Relaxed structures from a DFT study of CH3C(CH2)OH adsorbed on Co/Si-terminated CoSi2(110)

They can include metastable forms and reference structures, such as a clean host or a free molecule. Learned potentials proposed many of the starting structures, and made any amorphous part.

A slab (C3Co30H6OSi60), relaxed in rev-vdW-DF2 with the first 54 atoms held:
100
Lattice="11.3475 0 0 -3.7825 10.6985 0 0 0 25" pbc="T T F"
Co 0 0 6
Si 6.935 0.446 6
Si 9.456 1.337 6
Co 5.043 1.783 6
Si 0.63 2.229 6
Si 3.152 3.12 6
Co -1.261 3.566 6
Si 5.674 4.012 6
Si 8.195 4.904 6
Co 3.783 5.349 6
Si -0.63 5.795 6
Si 1.891 6.687 6
Co -2.522 7.132 6
Si 4.413 7.578 6
Si 6.935 8.47 6
Co 2.522 8.915 6
Si -1.891 9.361 6
Si 0.63 10.253 6
Si 1.261 0.446 7.891
Co 8.195 0.892 7.891
Si 3.783 1.337 7.891
Si 6.304 2.229 7.891
Co 1.891 2.675 7.891
Si 8.826 3.12 7.891
Si 0 4.012 7.891
Co 6.935 4.458 7.891
Si 2.522 4.904 7.891
Si 5.043 5.795 7.891
Co 0.63 6.241 7.891
Si 7.565 6.687 7.891
Si -1.261 7.578 7.891
Co 5.674 8.024 7.891
Si 1.261 8.47 7.891
Si 3.782 9.361 7.891
Co -0.63 9.807 7.891
Si 6.304 10.253 7.891
Co 0 0 9.783
Si 6.935 0.446 9.783
Si 9.456 1.337 9.783
Co 5.043 1.783 9.783
Si 0.63 2.229 9.783
Si 3.152 3.12 9.783
Co -1.261 3.566 9.783
Si 5.674 4.012 9.783
Si 8.195 4.904 9.783
Co 3.783 5.349 9.783
Si -0.63 5.795 9.783
Si 1.891 6.687 9.783
Co -2.522 7.132 9.783
Si 4.413 7.578 9.783
Si 6.935 8.47 9.783
Co 2.522 8.915 9.783
Si -1.891 9.361 9.783
Si 0.63 10.253 9.783
Co 8.255 0.92 11.614
Co 6.855 4.449 11.62
Co 0.66 6.285 11.595
Co -0.68 9.756 11.597
Si 1.257 0.45 11.702
Si 3.78 1.248 11.663
Si 6.338 2.202 11.663
Si 8.797 3.172 11.677
Si 0.015 4.066 11.711
Si 2.517 4.915 11.69
Si 7.549 6.643 11.687
Si -1.283 7.529 11.71
Co 5.659 8.004 11.678
Si 1.26 8.528 11.671
Si 3.793 9.405 11.681
Si 6.3 10.232 11.656
Co 1.915 2.684 11.794
Si 4.972 5.781 11.761
Co 5.218 1.447 13.484
Si 3.408 2.884 13.537
Co 9.944 3.854 13.519
Si 1.86 6.908 13.511
Si 4.306 7.642 13.541
Si 7.013 8.364 13.547
Si -1.938 9.251 13.548
Co 7.513 10.647 13.48
Si 9.493 1.497 13.59
Si 0.471 2.328 13.599
Si 5.654 3.87 13.575
Co 3.658 5.371 13.612
Si -0.382 5.928 13.639
Co 8.855 6.899 13.575
Co 2.472 9.181 13.552
Si 0.366 10.127 13.611
Si 7.295 0.534 13.695
Si 7.868 4.811 13.675
C 2.658 3.127 15.316
O 2.604 4.618 15.324
H 1.667 4.919 15.259
C 1.269 2.51 15.363
H 1.358 1.486 15.764
H 0.596 3.058 16.049
H 3.749 1.641 16.431
H 4.517 3.249 16.425
C 3.552 2.723 16.472
H 3.067 2.963 17.433

A slab (C3Co30H6OSi60), relaxed in rev-vdW-DF2 with the first 54 atoms held:
100
Lattice="11.3475 0 0 -3.7825 10.6985 0 0 0 25" pbc="T T F"
Co 0 0 6
Si 6.935 0.446 6
Si 9.456 1.337 6
Co 5.043 1.783 6
Si 0.63 2.229 6
Si 3.152 3.12 6
Co -1.261 3.566 6
Si 5.674 4.012 6
Si 8.195 4.904 6
Co 3.783 5.349 6
Si -0.63 5.795 6
Si 1.891 6.687 6
Co -2.522 7.132 6
Si 4.413 7.578 6
Si 6.935 8.47 6
Co 2.522 8.915 6
Si -1.891 9.361 6
Si 0.63 10.253 6
Si 1.261 0.446 7.891
Co 8.195 0.892 7.891
Si 3.783 1.337 7.891
Si 6.304 2.229 7.891
Co 1.891 2.675 7.891
Si 8.826 3.12 7.891
Si 0 4.012 7.891
Co 6.935 4.458 7.891
Si 2.522 4.904 7.891
Si 5.043 5.795 7.891
Co 0.63 6.241 7.891
Si 7.565 6.687 7.891
Si -1.261 7.578 7.891
Co 5.674 8.024 7.891
Si 1.261 8.47 7.891
Si 3.782 9.361 7.891
Co -0.63 9.807 7.891
Si 6.304 10.253 7.891
Co 0 0 9.783
Si 6.935 0.446 9.783
Si 9.456 1.337 9.783
Co 5.043 1.783 9.783
Si 0.63 2.229 9.783
Si 3.152 3.12 9.783
Co -1.261 3.566 9.783
Si 5.674 4.012 9.783
Si 8.195 4.904 9.783
Co 3.783 5.349 9.783
Si -0.63 5.795 9.783
Si 1.891 6.687 9.783
Co -2.522 7.132 9.783
Si 4.413 7.578 9.783
Si 6.935 8.47 9.783
Co 2.522 8.915 9.783
Si -1.891 9.361 9.783
Si 0.63 10.253 9.783
Co 8.225 0.936 11.595
Co 6.884 4.407 11.597
Co 0.69 6.269 11.613
Co -0.711 9.799 11.62
Si 3.766 1.294 11.688
Si 6.281 2.18 11.71
Co 1.876 2.654 11.677
Si 8.825 3.179 11.671
Si 0.011 4.056 11.681
Si 2.517 4.882 11.656
Si 5.039 5.799 11.702
Si 7.562 6.598 11.664
Si -1.228 7.551 11.663
Si 1.231 8.521 11.676
Si 3.797 9.415 11.711
Si 6.3 10.264 11.69
Si 1.189 0.432 11.761
Co 5.697 8.033 11.795
Si 9.425 1.559 13.51
Si 0.523 2.293 13.542
Si 3.23 3.015 13.548
Si 5.627 3.902 13.548
Co 3.731 5.298 13.48
Co -2.348 6.797 13.485
Si 7.189 8.233 13.54
Co 2.378 9.204 13.519
Co 11.222 0.021 13.613
Si 7.182 0.579 13.639
Co 5.072 1.55 13.575
Co -1.311 3.831 13.552
Si 7.931 4.778 13.612
Si 1.927 6.847 13.589
Si 4.252 7.678 13.598
Si -1.913 9.22 13.575
Si -0.271 5.883 13.694
Si 0.302 10.16 13.675
C 6.436 8.477 15.318
O 6.387 9.969 15.326
H 5.451 10.273 15.267
C 5.044 7.866 15.363
H 5.128 6.843 15.771
H 4.371 8.419 16.044
H 7.522 6.989 16.435
H 8.291 8.597 16.434
C 7.325 8.071 16.477
H 6.838 8.31 17.436

A slab (C3Co30H6OSi60), relaxed in rev-vdW-DF2 with the first 54 atoms held:
100
Lattice="11.3475 0 0 -3.7825 10.6985 0 0 0 25" pbc="T T F"
Co 0 0 6
Si 6.935 0.446 6
Si 9.456 1.337 6
Co 5.043 1.783 6
Si 0.63 2.229 6
Si 3.152 3.12 6
Co -1.261 3.566 6
Si 5.674 4.012 6
Si 8.195 4.904 6
Co 3.783 5.349 6
Si -0.63 5.795 6
Si 1.891 6.687 6
Co -2.522 7.132 6
Si 4.413 7.578 6
Si 6.935 8.47 6
Co 2.522 8.915 6
Si -1.891 9.361 6
Si 0.63 10.253 6
Si 1.261 0.446 7.891
Co 8.195 0.892 7.891
Si 3.783 1.337 7.891
Si 6.304 2.229 7.891
Co 1.891 2.675 7.891
Si 8.826 3.12 7.891
Si 0 4.012 7.891
Co 6.935 4.458 7.891
Si 2.522 4.904 7.891
Si 5.043 5.795 7.891
Co 0.63 6.241 7.891
Si 7.565 6.687 7.891
Si -1.261 7.578 7.891
Co 5.674 8.024 7.891
Si 1.261 8.47 7.891
Si 3.782 9.361 7.891
Co -0.63 9.807 7.891
Si 6.304 10.253 7.891
Co 0 0 9.783
Si 6.935 0.446 9.783
Si 9.456 1.337 9.783
Co 5.043 1.783 9.783
Si 0.63 2.229 9.783
Si 3.152 3.12 9.783
Co -1.261 3.566 9.783
Si 5.674 4.012 9.783
Si 8.195 4.904 9.783
Co 3.783 5.349 9.783
Si -0.63 5.795 9.783
Si 1.891 6.687 9.783
Co -2.522 7.132 9.783
Si 4.413 7.578 9.783
Si 6.935 8.47 9.783
Co 2.522 8.915 9.783
Si -1.891 9.361 9.783
Si 0.63 10.253 9.783
Co 1.918 2.684 11.595
Co 0.619 6.255 11.616
Co -0.645 9.78 11.61
Si 1.282 0.459 11.652
Co 8.168 0.886 11.652
Si 3.784 1.311 11.692
Si 6.278 2.212 11.7
Si 8.844 3.084 11.66
Si 0.019 4.019 11.668
Co 6.937 4.459 11.748
Si 2.506 4.914 11.683
Si 5.02 5.787 11.698
Si 7.577 6.679 11.685
Si -1.292 7.563 11.743
Si 1.255 8.472 11.698
Si 3.755 9.359 11.703
Si 6.29 10.293 11.656
Co 5.684 8.022 11.771
Si 8.355 4.925 13.441
Co 0.035 0.062 13.489
Si 6.915 0.435 13.511
Si 9.502 1.351 13.512
Si 0.697 2.267 13.528
Co -1.218 3.562 13.514
Si 5.523 3.935 13.455
Si 4.248 7.53 13.466
Si 7.049 8.607 13.456
Co 5.007 1.722 13.576
Si 3.077 3.068 13.573
Co 3.723 5.325 13.56
Si -0.542 5.787 13.579
Si 1.8 6.671 13.582
Co 2.464 8.927 13.581
Si -1.854 9.4 13.581
Si 0.504 10.198 13.586
Co 8.807 7.134 13.695
H 6.775 5.817 15.229
C 7.857 6.028 15.23
C 8.159 7.436 15.523
O 6.906 8.221 15.51
H 8.421 5.338 15.873
H 7.09 9.126 15.851
H -2.014 8.882 16.616
H -1.392 7.222 16.663
C -2.311 7.824 16.678
H 8.515 7.657 17.638

A slab (C3Co30H6OSi60), relaxed in rev-vdW-DF2 with the first 54 atoms held:
100
Lattice="11.3475 0 0 -3.7825 10.6985 0 0 0 25" pbc="T T F"
Co 0 0 6
Si 6.935 0.446 6
Si 9.456 1.337 6
Co 5.043 1.783 6
Si 0.63 2.229 6
Si 3.152 3.12 6
Co -1.261 3.566 6
Si 5.674 4.012 6
Si 8.195 4.904 6
Co 3.783 5.349 6
Si -0.63 5.795 6
Si 1.891 6.687 6
Co -2.522 7.132 6
Si 4.413 7.578 6
Si 6.935 8.47 6
Co 2.522 8.915 6
Si -1.891 9.361 6
Si 0.63 10.253 6
Si 1.261 0.446 7.891
Co 8.195 0.892 7.891
Si 3.783 1.337 7.891
Si 6.304 2.229 7.891
Co 1.891 2.675 7.891
Si 8.826 3.12 7.891
Si 0 4.012 7.891
Co 6.935 4.458 7.891
Si 2.522 4.904 7.891
Si 5.043 5.795 7.891
Co 0.63 6.241 7.891
Si 7.565 6.687 7.891
Si -1.261 7.578 7.891
Co 5.674 8.024 7.891
Si 1.261 8.47 7.891
Si 3.782 9.361 7.891
Co -0.63 9.807 7.891
Si 6.304 10.253 7.891
Co 0 0 9.783
Si 6.935 0.446 9.783
Si 9.456 1.337 9.783
Co 5.043 1.783 9.783
Si 0.63 2.229 9.783
Si 3.152 3.12 9.783
Co -1.261 3.566 9.783
Si 5.674 4.012 9.783
Si 8.195 4.904 9.783
Co 3.783 5.349 9.783
Si -0.63 5.795 9.783
Si 1.891 6.687 9.783
Co -2.522 7.132 9.783
Si 4.413 7.578 9.783
Si 6.935 8.47 9.783
Co 2.522 8.915 9.783
Si -1.891 9.361 9.783
Si 0.63 10.253 9.783
Co 8.199 0.898 11.622
Co 1.895 2.692 11.642
Co 6.919 4.472 11.609
Co 5.667 8.008 11.615
Si 1.241 0.463 11.691
Si 3.785 1.348 11.684
Si 6.3 2.23 11.684
Si 8.823 3.135 11.696
Si -0.016 4.003 11.703
Co 0.654 6.227 11.653
Si 7.569 6.691 11.702
Si -1.261 7.557 11.689
Si 1.271 8.469 11.679
Si 3.786 9.363 11.686
Co -0.64 9.805 11.686
Si 6.304 10.239 11.69
Si 2.577 4.91 11.768
Si 5 5.785 11.768
Si 6.962 0.466 13.547
Si 9.409 1.332 13.543
Si 3.122 3.08 13.544
Si 5.745 4.022 13.527
Si -0.638 5.796 13.531
Si 1.904 6.702 13.512
Co 2.539 8.911 13.546
Si -1.977 9.329 13.483
Si 0.708 10.279 13.488
Co 11.322 0.004 13.555
Co 5.044 1.806 13.551
Si 0.628 2.23 13.551
Co 10.074 3.569 13.571
Si 8.135 4.864 13.57
Co 8.819 7.107 13.563
Si 4.479 7.622 13.561
Si 6.874 8.443 13.583
Co 3.795 5.321 13.776
C 3.475 5.547 15.942
H 5.54 6.925 15.992
H 3.188 6.595 16.057
H 2.691 4.823 16.164
C 4.768 5.194 16.319
O 5.772 6.073 16.435
H 4.42 3.081 16.496
H 6.153 3.555 16.49
C 5.144 3.84 16.819
H 5.148 3.876 17.922
